Relaxed structures from a DFT study of the gas-phase protolysis MoO2Cl2 + N2H4 → MoO2(NH2NH)Cl + HCl

They can include metastable forms and fragments. Learned potentials proposed many of the starting structures.

A free molecule (1 Cl, 3 H, 1 Mo, 2 N and 2 O atoms, singlet), relaxed in ωB97X-D3(BJ):
9
pbc="F F F"
Mo 0.355 0.642 0.829
Cl 2.514 -0.111 0.929
N -0.939 -0.581 0.056
H -1.929 -0.592 -0.15
N -0.056 -0.619 -1.04
H 0.333 -1.537 -1.215
H -0.375 -0.154 -1.883
O 0.255 2.123 0.062
O -0.16 0.829 2.412
